Relaxed structures from a DFT study of Sn(NMe2)4 adsorbed on Si0.5Ge0.5(100)-(2×1), with one H on each dimer atom

They can include metastable forms and reference structures, such as a clean host or a free molecule. Learned potentials proposed many of the starting structures, and made any amorphous part.

A slab (C8Ge28H48N4Si28Sn), relaxed in r2SCAN+rVV10 with the first 32 atoms held:
117
Lattice="11.0667 0 0 0 11.0667 0 0 0 35" pbc="T T F"
H 3.598 0.842 5.015
H 9.121 0.841 5.006
H 4.704 1.916 5.021
H 10.257 1.954 5.036
H 0.807 3.582 5.037
H 6.372 3.599 5.017
H 1.93 4.685 5.029
H 7.483 4.721 5.046
H 9.133 6.326 5.044
H 3.584 6.371 5
H 4.724 7.489 5.036
H 10.237 7.505 5.044
H 0.831 9.102 5.049
H 6.342 9.119 5.042
H 1.928 10.234 5.017
H 7.467 10.225 5.018
Ge 2.767 0 5.959
Ge 8.3 0 5.959
Si 0 2.767 5.959
Ge 5.533 2.767 5.959
Ge 2.767 5.533 5.959
Si 8.3 5.533 5.959
Si 0 8.3 5.959
Si 5.533 8.3 5.959
Si 1.383 1.383 7.343
Ge 6.917 1.383 7.343
Si 4.15 4.15 7.343
Ge 9.683 4.15 7.343
Si 1.383 6.917 7.343
Si 6.917 6.917 7.343
Ge 4.15 9.683 7.343
Ge 9.683 9.683 7.343
Si 2.724 2.806 8.676
Si 0.049 5.513 8.704
Ge 5.532 5.536 8.72
Ge 2.757 8.275 8.74
Si 8.257 8.303 8.69
Si 5.549 11.046 8.715
Ge -0.001 0.044 8.76
Ge 8.331 2.743 8.786
Ge 4.117 1.381 9.986
Ge 9.664 6.899 9.989
Si 1.368 4.13 10.136
Si 6.932 4.167 10.058
Si 1.4 9.697 10.053
Si 9.714 1.399 10.224
Ge 4.164 6.92 10.225
Ge 6.902 9.664 10.173
Ge 5.535 2.779 11.359
Si 8.273 5.546 11.361
Ge 11.06 8.32 11.36
Si 2.772 11.049 11.356
Si 0.034 2.764 11.574
Ge 2.729 5.495 11.62
Ge 8.341 11.06 11.629
Si 5.535 8.305 11.652
Si 1.454 1.283 12.808
Ge 9.629 4.236 12.847
Ge 6.83 1.441 12.923
Ge 4.225 4.075 12.948
Si 6.987 6.84 12.86
Ge 1.291 6.99 12.937
Si 9.785 9.611 12.898
Si 4.077 9.77 12.852
Si 4.994 0.469 14.098
Ge 3.251 2.169 14.127
Si 6.065 5.069 14.12
Si 10.516 6.051 14.123
Ge 8.812 7.79 14.109
Ge 2.258 8.881 14.143
Si 0.506 10.595 14.065
Ge 7.779 3.319 14.161
H 5.343 0.113 15.501
H 5.712 5.466 15.517
H 10.803 5.66 15.532
H 0.151 11.018 15.454
H 2.816 2.461 15.569
H 8.187 2.974 15.604
H 3.239 5.12 15.603
H 8.451 8.169 15.55
H 2.636 8.537 15.597
H 5.941 7.895 15.701
H 2.083 6.291 16.257
H 1.758 4.556 16.39
C 2.546 5.32 16.439
H 4.767 9.021 16.401
C 5.727 8.535 16.575
H 6.501 9.315 16.596
H 4.614 3.79 17.192
H 0.65 8.543 17.222
H 7.23 6.41 17.265
H 2.482 10.395 17.343
N 3.195 5.29 17.73
N 5.716 7.808 17.824
H 3.159 3.211 18.017
C 3.882 4.038 17.979
N 2.588 8.41 18.039
H 0.998 7.036 18.087
C 6.96 7.107 18.075
C 1.173 8.113 18.093
H 7.786 7.826 18.169
C 2.871 9.82 18.198
H 3.946 9.999 18.259
Sn 3.977 7.002 18.488
H 4.409 4.071 18.934
H 6.9 6.538 19.005
H 0.697 8.528 18.994
H 2.408 10.236 19.106
N 4.417 6.488 20.403
H 2.857 5.085 20.513
H 5.835 8.023 20.618
C 3.417 5.761 21.162
C 5.13 7.45 21.222
H 2.694 6.425 21.665
H 4.459 8.164 21.728
H 3.9 5.159 21.942
H 5.699 6.931 22.005

A slab (C8Ge28H48N4Si28Sn), relaxed in r2SCAN+rVV10 with the first 32 atoms held:
117
Lattice="11.0667 0 0 0 11.0667 0 0 0 35" pbc="T T F"
H 3.598 0.842 5.015
H 9.121 0.841 5.006
H 4.704 1.916 5.021
H 10.257 1.954 5.036
H 0.807 3.582 5.037
H 6.372 3.599 5.017
H 1.93 4.685 5.029
H 7.483 4.721 5.046
H 9.133 6.326 5.044
H 3.584 6.371 5
H 4.724 7.489 5.036
H 10.237 7.505 5.044
H 0.831 9.102 5.049
H 6.342 9.119 5.042
H 1.928 10.234 5.017
H 7.467 10.225 5.018
Ge 2.767 0 5.959
Ge 8.3 0 5.959
Si 0 2.767 5.959
Ge 5.533 2.767 5.959
Ge 2.767 5.533 5.959
Si 8.3 5.533 5.959
Si 0 8.3 5.959
Si 5.533 8.3 5.959
Si 1.383 1.383 7.343
Ge 6.917 1.383 7.343
Si 4.15 4.15 7.343
Ge 9.683 4.15 7.343
Si 1.383 6.917 7.343
Si 6.917 6.917 7.343
Ge 4.15 9.683 7.343
Ge 9.683 9.683 7.343
Si 2.723 2.807 8.676
Si 0.049 5.513 8.703
Ge 5.535 5.532 8.72
Ge 2.751 8.281 8.741
Si 8.258 8.304 8.69
Si 5.548 11.047 8.715
Ge 11.062 0.048 8.759
Ge 8.335 2.738 8.785
Ge 4.117 1.384 9.987
Ge 9.665 6.9 9.988
Si 1.363 4.126 10.137
Si 6.939 4.161 10.055
Si 1.392 9.707 10.054
Si 9.717 1.399 10.233
Ge 4.162 6.921 10.214
Ge 6.907 9.671 10.171
Ge 5.543 2.772 11.359
Si 8.283 5.538 11.356
Ge 11.049 8.332 11.36
Si 2.761 11.061 11.358
Si 0.034 2.765 11.59
Ge 2.728 5.496 11.605
Si 5.535 8.307 11.633
Ge 8.341 11.063 11.641
Si 1.457 1.291 12.835
Si 6.985 6.837 12.83
Si 4.078 9.774 12.829
Ge 6.834 1.444 12.94
Ge 4.23 4.082 12.926
Ge 9.628 4.236 12.865
Ge 1.287 6.992 12.916
Si 9.778 9.611 12.919
Si 4.988 0.458 14.094
Ge 3.276 2.187 14.127
Si 6.059 5.082 14.102
Si 10.522 6.067 14.121
Ge 8.79 7.776 14.105
Ge 2.268 8.874 14.123
Si 0.512 10.587 14.079
Ge 7.768 3.332 14.175
H 5.286 0.049 15.497
H 5.702 5.504 15.491
H 10.859 5.731 15.532
H 8.358 8.094 15.542
H 0.166 10.988 15.477
H 0.383 2.349 15.634
H 2.921 2.542 15.574
H 8.159 2.993 15.626
H 2.669 8.529 15.568
H 8.732 10.729 15.632
H 7.561 0.805 16.311
H 10.309 3.519 16.316
C 0.198 3.023 16.488
H 0.984 3.791 16.466
H 7.286 10.13 16.457
C 8.054 10.915 16.485
H 1.69 0.91 17.225
H 6.204 3.101 17.232
H 10.153 9.411 17.207
H 8.069 4.93 17.251
N 0.2 2.342 17.763
N 8.732 10.905 17.762
C 1.439 1.634 18.018
N 8.149 2.974 18.036
C 9.433 9.659 18.005
H 2.276 2.344 18.079
C 6.731 2.699 18.113
C 8.454 4.386 18.129
H 8.717 8.827 18.061
H 6.542 1.624 18.153
H 9.532 4.55 18.176
Sn 9.534 1.561 18.474
H 1.386 1.093 18.965
H 6.269 3.156 19.002
H 8.002 4.848 19.02
H 9.977 9.702 18.951
N 10.014 1.086 20.389
H 0.359 2.634 20.542
H 8.465 10.743 20.559
C 9.035 0.367 21.183
C 10.738 2.068 21.174
H 8.32 1.036 21.691
H 10.073 2.787 21.681
H 0.262 1.568 21.953
H 9.539 10.848 21.963

A slab (C8Ge28H48N4Si28Sn), relaxed in r2SCAN+rVV10 with the first 32 atoms held:
117
Lattice="11.0667 0 0 0 11.0667 0 0 0 35" pbc="T T F"
H 3.598 0.842 5.015
H 9.121 0.841 5.006
H 4.704 1.916 5.021
H 10.257 1.954 5.036
H 0.807 3.582 5.037
H 6.372 3.599 5.017
H 1.93 4.685 5.029
H 7.483 4.721 5.046
H 9.133 6.326 5.044
H 3.584 6.371 5
H 4.724 7.489 5.036
H 10.237 7.505 5.044
H 0.831 9.102 5.049
H 6.342 9.119 5.042
H 1.928 10.234 5.017
H 7.467 10.225 5.018
Ge 2.767 0 5.959
Ge 8.3 0 5.959
Si 0 2.767 5.959
Ge 5.533 2.767 5.959
Ge 2.767 5.533 5.959
Si 8.3 5.533 5.959
Si 0 8.3 5.959
Si 5.533 8.3 5.959
Si 1.383 1.383 7.343
Ge 6.917 1.383 7.343
Si 4.15 4.15 7.343
Ge 9.683 4.15 7.343
Si 1.383 6.917 7.343
Si 6.917 6.917 7.343
Ge 4.15 9.683 7.343
Ge 9.683 9.683 7.343
Si 2.725 2.806 8.675
Si 0.05 5.512 8.704
Ge 5.531 5.536 8.719
Ge 2.756 8.276 8.741
Si 8.258 8.303 8.689
Si 5.55 11.046 8.716
Ge -0.001 0.044 8.759
Ge 8.331 2.742 8.787
Ge 4.118 1.382 9.987
Ge 9.664 6.899 9.987
Si 1.37 4.128 10.136
Si 6.929 4.167 10.057
Si 1.399 9.7 10.053
Si 9.716 1.397 10.224
Ge 4.163 6.92 10.225
Ge 6.904 9.663 10.172
Ge 5.531 2.781 11.363
Si 8.272 5.547 11.357
Ge 11.057 8.323 11.358
Si 2.771 11.051 11.358
Si 0.037 2.762 11.574
Ge 2.731 5.492 11.62
Si 5.536 8.303 11.65
Ge 8.342 11.059 11.629
Si 1.457 1.284 12.817
Ge 9.629 4.234 12.836
Si 4.084 9.774 12.85
Ge 6.832 1.441 12.919
Si 6.986 6.837 12.857
Ge 1.285 6.986 12.93
Si 9.785 9.61 12.902
Ge 4.228 4.079 12.957
Si 5 0.471 14.1
Ge 3.257 2.17 14.136
Si 6.073 5.068 14.125
Si 10.512 6.046 14.116
Ge 8.809 7.785 14.108
Ge 2.26 8.878 14.129
Si 0.506 10.594 14.072
Ge 7.784 3.318 14.153
H 5.357 0.114 15.5
H 5.73 5.462 15.527
H 10.8 5.639 15.519
H 0.158 11.007 15.464
H 2.836 2.459 15.584
H 8.205 2.965 15.591
H 2.364 6.027 15.571
H 8.445 8.153 15.552
H 2.652 8.531 15.577
H 5.133 8.691 15.729
H 3.521 4.857 16.229
H 1.784 4.544 16.345
C 2.553 5.327 16.405
H 6.28 7.536 16.426
C 5.78 8.489 16.601
H 6.549 9.274 16.616
H 5.687 3.446 17.113
H 1.009 7.382 17.166
H 7.578 5.282 17.264
H 3.668 9.994 17.305
N 2.516 5.969 17.699
C 1.26 6.647 17.949
N 5.062 8.472 17.854
C 5.314 3.921 18.036
H 0.436 5.921 17.983
H 4.236 3.755 18.082
N 5.623 5.333 18.059
C 4.366 9.718 18.112
C 7.038 5.606 18.169
H 5.09 10.54 18.205
H 7.222 6.673 18.302
Sn 4.224 6.732 18.483
H 5.773 3.387 18.882
H 1.289 7.171 18.907
H 7.492 5.078 19.022
H 3.8 9.658 19.044
N 3.691 7.15 20.397
H 2.272 5.602 20.467
H 5.241 8.546 20.653
C 2.944 6.147 21.132
C 4.651 7.838 21.239
H 3.593 5.412 21.635
H 5.35 7.151 21.744
H 2.334 6.626 21.91
H 4.129 8.402 22.024

A slab (C8Ge28H48N4Si28Sn), relaxed in r2SCAN+rVV10 with the first 32 atoms held:
117
Lattice="11.0667 0 0 0 11.0667 0 0 0 35" pbc="T T F"
H 3.598 0.842 5.015
H 9.121 0.841 5.006
H 4.704 1.916 5.021
H 10.257 1.954 5.036
H 0.807 3.582 5.037
H 6.372 3.599 5.017
H 1.93 4.685 5.029
H 7.483 4.721 5.046
H 9.133 6.326 5.044
H 3.584 6.371 5
H 4.724 7.489 5.036
H 10.237 7.505 5.044
H 0.831 9.102 5.049
H 6.342 9.119 5.042
H 1.928 10.234 5.017
H 7.467 10.225 5.018
Ge 2.767 0 5.959
Ge 8.3 0 5.959
Si 0 2.767 5.959
Ge 5.533 2.767 5.959
Ge 2.767 5.533 5.959
Si 8.3 5.533 5.959
Si 0 8.3 5.959
Si 5.533 8.3 5.959
Si 1.383 1.383 7.343
Ge 6.917 1.383 7.343
Si 4.15 4.15 7.343
Ge 9.683 4.15 7.343
Si 1.383 6.917 7.343
Si 6.917 6.917 7.343
Ge 4.15 9.683 7.343
Ge 9.683 9.683 7.343
Si 2.745 2.799 8.676
Si 0.031 5.519 8.703
Ge 5.53 5.536 8.724
Ge 2.755 8.277 8.738
Si 8.268 8.279 8.689
Si 5.545 11.063 8.712
Ge 11.059 0.052 8.759
Ge 8.334 2.74 8.788
Ge 4.156 1.414 10.03
Ge 9.64 6.87 10.041
Si 1.398 9.709 10.041
Si 1.363 4.127 10.088
Si 6.933 4.162 10.061
Ge 6.904 9.658 10.117
Si 9.712 1.403 10.237
Ge 4.154 6.916 10.225
Si 2.774 11.066 11.343
Ge 5.577 2.826 11.448
Si 8.233 5.495 11.435
Ge 11.055 8.334 11.351
Si 0.062 2.784 11.553
Ge 2.696 5.468 11.581
Si 5.548 8.328 11.602
Ge 8.318 11.03 11.592
Si 1.465 1.295 12.802
Si 4.077 9.771 12.81
Ge 6.843 1.383 12.95
Ge 9.673 4.221 12.884
Si 6.962 6.877 12.857
Ge 1.292 6.994 12.903
Si 9.791 9.635 12.886
Ge 4.186 4.108 12.969
Si 4.981 0.434 14.108
Ge 3.254 2.171 14.148
Si 10.525 6.085 14.121
Ge 8.805 7.82 14.083
Ge 2.259 8.887 14.103
Si 0.518 10.611 14.059
H 9.653 1.445 14.176
Si 5.344 5.804 14.197
Ge 8.548 2.537 14.269
H 4.284 6.868 14.286
H 10.852 5.727 15.532
H 8.391 8.188 15.509
H 2.662 8.545 15.548
H 0.21 11.046 15.453
H 5.322 11.048 15.488
H 2.819 2.478 15.592
H 8.392 10.846 15.714
N 5.761 5.325 15.809
H 7.83 5.703 15.829
H 3.765 4.801 16.25
H 5.62 2.57 16.49
C 6.955 5.822 16.473
H 9.568 9.821 16.538
H 0.75 4.169 16.726
C 4.617 5.301 16.718
C 8.815 10.607 16.697
H 6.883 6.885 16.752
Sn 8.666 2.562 16.911
H 0.539 2.436 17.05
H 4.299 6.313 17.011
N 9.415 0.7 17.301
H 8.009 10.159 17.306
H 7.114 5.233 17.379
H 5.833 1.131 17.52
C 5.787 2.233 17.517
C 0.406 3.435 17.472
H 4.884 4.748 17.622
H 10.043 5.768 17.724
N 10.097 3.634 17.881
H 4.904 2.512 18.106
N 6.976 2.866 18.068
H 1.073 3.522 18.342
C 9.852 4.946 18.434
H 10.895 10.778 18.417
C 10.045 0.395 18.568
H 8.822 5.03 18.782
H 10.421 1.305 19.038
H 10.51 5.109 19.299
H 9.357 10.972 19.276
C 7.192 2.426 19.441
H 7.246 1.33 19.545
H 8.117 2.849 19.839
H 6.363 2.772 20.072
